Relaxed structures: Fm-3m SrF2(111) on R-3m LaSb5O12(10-11)

6 cells of SrF2(111) on 2 of LaSb5O12(10-11), with [1-21] along [01-1-1]; the film is strained by +3.0% and −4.3% in the plane and +0.9% along its normal. The learned potential PET-MAD placed the film on the substrate, for up to three pairs of terminations. DFT then relaxed up to 6 Å on each side of the interface, with the rest of the substrate held and the rest of the film rigid, and the same atoms of each slab alone.

The interface (72 F, 8 La, 96 O, 40 Sb and 36 Sr atoms), relaxed in r2SCAN+rVV10:
252
Lattice="3.0515 6.1866 0 -10.7449 6.1866 0 0 0 57.6" pbc="T T F"
O -6.254 8.599 6.575
O -1.379 7.828 6.775
Sb -3.046 6.872 6.988
Sb -3.035 2.374 7.989
Sb -6.695 8.94 8.305
O -2.518 5.581 8.415
O -3.909 7.928 8.431
O -0.196 1.456 8.574
O -6.224 10.933 8.567
O -8.441 9.483 8.942
O -4.41 3.24 9.135
O 0.075 6.935 9.088
O -6.793 7.066 9.095
O -0.033 4.337 9.22
O -6.663 4.441 9.306
Sb 0.634 2.589 9.868
Sb -8.074 5.66 9.946
Sb -1.201 5.703 9.963
La 2.271 5.796 9.977
Sb -3.052 8.855 9.975
La -4.621 5.775 10.131
O -9.282 7.056 10.543
O -2.442 7.106 10.66
O -4.794 8.334 10.809
O -2.466 4.495 10.874
O -0.917 2.006 11.018
O -6.276 10.752 11.092
O 1.427 3.594 11.439
O -5.371 3.603 11.545
O -6.829 5.94 11.502
O 0.019 5.94 11.509
Sb -2.308 2.884 12.069
Sb -6.154 9.082 12.086
O -4.504 5.778 12.655
O 2.394 5.778 12.655
Sb -6.168 4.743 12.935
Sb 0.731 4.743 12.935
O -0.933 3.709 13.215
O -4.78 9.896 13.215
Sb -10.039 6.626 13.817
Sb -3.141 6.626 13.817
O -5.478 3.558 14.356
O 1.42 3.558 14.356
O -6.926 5.886 14.356
O -0.027 5.886 14.356
O -0.657 1.285 14.98
O -2.985 5.029 14.98
O -4.504 7.472 14.98
O -6.832 11.215 14.98
O -3.01 2.417 15.187
O -6.857 8.604 15.187
Sb -4.244 3.795 15.879
La -0.795 3.795 15.879
Sb -6.168 6.888 15.879
Sb 0.731 6.888 15.879
Sb -8.091 9.981 15.879
La -4.642 9.981 15.879
O -5.478 5.172 16.571
O 1.42 5.172 16.571
O -7.831 6.304 16.778
O -0.933 6.304 16.778
O -9.351 8.747 16.778
O -2.452 8.747 16.778
O -1.563 1.703 17.402
O -3.01 4.031 17.402
O -5.41 7.89 17.402
O -6.857 10.218 17.402
Sb -9.195 7.151 17.941
Sb -2.296 7.151 17.941
O -0.657 3.88 18.543
O -4.504 10.067 18.543
Sb -2.321 2.846 18.823
Sb -6.168 9.033 18.823
O -7.831 7.998 19.103
O -0.933 7.998 19.103
Sb -6.192 4.728 19.706
Sb 0.706 4.728 19.706
O -1.631 1.661 20.244
O -3.079 3.989 20.244
O -5.478 7.847 20.244
O -6.926 10.175 20.244
O 0.862 3.131 20.869
O -7.555 5.574 20.869
O -0.657 5.574 20.869
O -2.985 9.318 20.869
O -9.909 6.707 21.075
O -3.01 6.707 21.075
Sb -0.398 1.897 21.767
Sb -2.321 4.991 21.767
La -7.693 8.084 21.767
Sb -4.244 8.084 21.767
La -0.795 8.084 21.767
Sb -6.168 11.177 21.767
O -1.631 3.275 22.46
O -5.478 9.461 22.46
O -3.985 4.407 22.666
O -5.504 6.85 22.666
O 1.395 6.85 22.666
O -7.831 10.594 22.666
O 0.836 2.134 23.291
O -8.461 5.992 23.291
O -1.563 5.992 23.291
O -3.01 8.321 23.291
Sb -5.348 5.253 23.829
Sb 1.55 5.253 23.829
O -7.555 8.17 24.432
O -0.657 8.17 24.432
Sb -9.219 7.135 24.712
Sb -2.321 7.135 24.712
O -3.969 6.061 24.988
O 2.918 6.107 24.984
Sb -2.324 2.793 25.545
Sb -6.187 9 25.573
O -8.511 5.942 26.142
O -1.631 5.951 26.137
O -3.104 8.271 26.098
O 0.831 2.113 26.202
O 0.86 7.33 26.58
O -7.564 9.867 26.647
O -6.026 7.372 26.715
O -3.68 3.537 26.81
O -6.047 4.749 26.979
O 0.785 4.833 27.109
La -3.884 6.115 27.515
Sb -7.278 6.174 27.677
Sb -0.411 6.235 27.688
Sb -2.366 9.208 27.662
La -7.679 12.264 27.688
Sb -9.129 9.292 27.777
O -1.829 7.424 28.335
O -8.448 7.553 28.412
O -4.059 8.64 28.502
O -1.693 4.81 28.56
O -8.536 4.943 28.578
O -0.052 2.415 28.718
O -5.955 6.289 29.147
O 0.735 7.211 29.113
O -8.335 10.445 29.071
O -4.483 3.917 29.188
Sb -1.789 2.966 29.343
Sb -5.364 9.518 29.711
Sb -5.303 5.039 30.63
O -6.929 4.008 30.813
O -2.075 3.293 31.109
F -4.749 3.638 32.397
F -5.016 7.744 32.45
F -0.992 1.376 32.643
F -8.321 5.665 32.599
F -1.374 5.766 32.55
F -8.537 9.733 32.56
Sr -0.153 3.599 33.229
Sr -0.264 7.76 33.235
Sr -7.325 7.725 33.395
Sr -4.015 9.78 33.424
Sr -7.551 11.797 33.427
Sr -3.581 5.725 33.461
F -2.453 3.665 34.205
F 0.858 5.647 34.212
F -5.951 5.673 34.189
F -2.651 7.834 34.203
F -9.582 7.74 34.265
F -6.279 9.773 34.269
F -0.105 3.55 35.812
F -0.334 7.689 35.801
F -3.647 5.646 35.878
F -7.236 7.66 35.862
F -3.933 9.752 35.886
F -7.516 11.79 35.883
Sr -2.384 3.568 36.704
Sr 0.901 5.638 36.682
Sr -5.98 5.651 36.718
Sr -9.574 7.716 36.705
Sr -2.636 7.724 36.716
Sr -6.252 9.764 36.74
F -1.132 1.547 37.561
F -4.713 3.609 37.561
F -8.295 5.671 37.561
F -1.397 5.671 37.561
F -4.979 7.733 37.561
F -8.56 9.796 37.561
F -2.382 3.557 39.214
F -5.964 5.619 39.214
F 0.935 5.619 39.214
F -9.545 7.681 39.214
F -2.647 7.681 39.214
F -6.229 9.743 39.214
Sr -1.115 1.521 40.069
Sr -4.697 3.583 40.069
Sr -8.279 5.645 40.069
Sr -1.38 5.645 40.069
Sr -4.962 7.707 40.069
Sr -8.544 9.77 40.069
F -0.115 3.609 40.924
F -3.696 5.671 40.924
F -7.278 7.733 40.924
F -0.38 7.733 40.924
F -3.961 9.796 40.924
F -7.543 11.858 40.924
F -1.1 1.494 42.577
F -4.681 3.557 42.577
F -8.263 5.619 42.577
F -1.365 5.619 42.577
F -4.946 7.681 42.577
F -8.528 9.743 42.577
Sr -0.098 3.583 43.432
Sr -3.68 5.645 43.432
Sr -7.261 7.707 43.432
Sr -0.363 7.707 43.432
Sr -3.945 9.77 43.432
Sr -7.526 11.832 43.432
F -2.414 3.609 44.287
F -5.996 5.671 44.287
F 0.903 5.671 44.287
F -9.577 7.733 44.287
F -2.679 7.733 44.287
F -6.261 9.795 44.287
F -0.082 3.557 45.94
F -3.664 5.619 45.94
F -7.246 7.681 45.94
F -0.348 7.681 45.94
F -3.929 9.743 45.94
F -7.511 11.806 45.94
Sr -2.403 3.585 46.795
Sr -5.984 5.647 46.795
Sr 0.914 5.647 46.795
Sr -9.566 7.709 46.795
Sr -2.668 7.709 46.795
Sr -6.249 9.772 46.795
F -1.132 1.552 47.658
F -4.713 3.614 47.658
F -8.295 5.676 47.658
F -1.397 5.676 47.658
F -4.978 7.738 47.658
F -8.56 9.8 47.658
F -2.374 3.543 49.282
F -5.956 5.605 49.282
F 0.942 5.605 49.282
F -9.538 7.668 49.282
F -2.639 7.667 49.282
F -6.221 9.73 49.282
Sr -1.107 1.505 50.144
Sr -4.689 3.567 50.144
Sr -8.27 5.629 50.144
Sr -1.372 5.629 50.144
Sr -4.954 7.691 50.144
Sr -8.535 9.753 50.144
F -0.093 3.579 50.986
F -3.675 5.641 50.986
F -7.257 7.703 50.986
F -0.358 7.703 50.986
F -3.94 9.765 50.986
F -7.522 11.828 50.986

The strained slab of Fm-3m SrF2(111) alone (72 F and 36 Sr atoms), relaxed in r2SCAN+rVV10:
108
Lattice="3.0515 6.1866 0 -10.7449 6.1866 0 0 0 32" pbc="T T F"
F -1.133 1.513 6.769
F -4.715 3.577 6.762
F -8.295 5.633 6.769
F -1.398 5.637 6.769
F -4.981 7.7 6.766
F -8.56 9.761 6.767
Sr -0.118 3.581 7.61
Sr -3.701 5.642 7.61
Sr -7.282 7.704 7.611
Sr -0.384 7.706 7.609
Sr -3.967 9.769 7.61
Sr -7.547 11.829 7.612
F -2.434 3.611 8.47
F -6.015 5.671 8.472
F 0.883 5.671 8.47
F -9.598 7.731 8.47
F -2.699 7.731 8.47
F -6.284 9.796 8.471
F -0.095 3.543 10.093
F -3.676 5.605 10.094
F -7.258 7.667 10.096
F -0.358 7.669 10.093
F -3.941 9.73 10.095
F -7.522 11.792 10.095
Sr -2.412 3.573 10.956
Sr -5.994 5.635 10.957
Sr 0.905 5.634 10.956
Sr -9.575 7.696 10.956
Sr -2.676 7.696 10.953
Sr -6.258 9.758 10.956
F -1.146 1.537 11.812
F -4.728 3.599 11.812
F -8.309 5.661 11.812
F -1.411 5.661 11.812
F -4.993 7.723 11.812
F -8.574 9.786 11.812
F -2.396 3.547 13.465
F -5.978 5.609 13.465
F 0.921 5.609 13.465
F -9.559 7.671 13.465
F -2.661 7.671 13.465
F -6.243 9.733 13.465
Sr -1.129 1.511 14.321
Sr -4.711 3.573 14.321
Sr -8.293 5.635 14.321
Sr -1.394 5.635 14.321
Sr -4.976 7.698 14.321
Sr -8.558 9.76 14.321
F -0.129 3.599 15.175
F -3.71 5.661 15.175
F -7.292 7.723 15.175
F -0.394 7.723 15.175
F -3.975 9.786 15.175
F -7.557 11.848 15.175
F -1.114 1.485 16.828
F -4.695 3.547 16.828
F -8.277 5.609 16.828
F -1.379 5.609 16.828
F -4.96 7.671 16.828
F -8.542 9.733 16.828
Sr -0.112 3.573 17.684
Sr -3.694 5.635 17.684
Sr -7.276 7.698 17.684
Sr -0.377 7.698 17.684
Sr -3.959 9.76 17.684
Sr -7.541 11.822 17.684
F -2.428 3.599 18.539
F -6.01 5.661 18.539
F 0.888 5.661 18.539
F -9.591 7.723 18.539
F -2.693 7.723 18.539
F -6.275 9.786 18.539
F -0.097 3.547 20.192
F -3.678 5.609 20.192
F -7.26 7.671 20.192
F -0.362 7.671 20.192
F -3.943 9.733 20.192
F -7.525 11.796 20.192
Sr -2.417 3.575 21.047
Sr -5.998 5.637 21.047
Sr 0.9 5.637 21.047
Sr -9.58 7.699 21.047
Sr -2.682 7.699 21.047
Sr -6.263 9.762 21.047
F -1.146 1.542 21.91
F -4.728 3.604 21.91
F -8.309 5.666 21.91
F -1.411 5.666 21.91
F -4.992 7.728 21.91
F -8.574 9.791 21.91
F -2.388 3.533 23.534
F -5.97 5.595 23.534
F 0.928 5.595 23.534
F -9.552 7.658 23.534
F -2.653 7.658 23.534
F -6.235 9.72 23.534
Sr -1.121 1.495 24.395
Sr -4.703 3.557 24.395
Sr -8.284 5.619 24.395
Sr -1.386 5.619 24.395
Sr -4.968 7.681 24.395
Sr -8.549 9.743 24.395
F -0.107 3.569 25.238
F -3.689 5.631 25.238
F -7.271 7.693 25.238
F -0.372 7.693 25.238
F -3.954 9.756 25.238
F -7.536 11.818 25.238
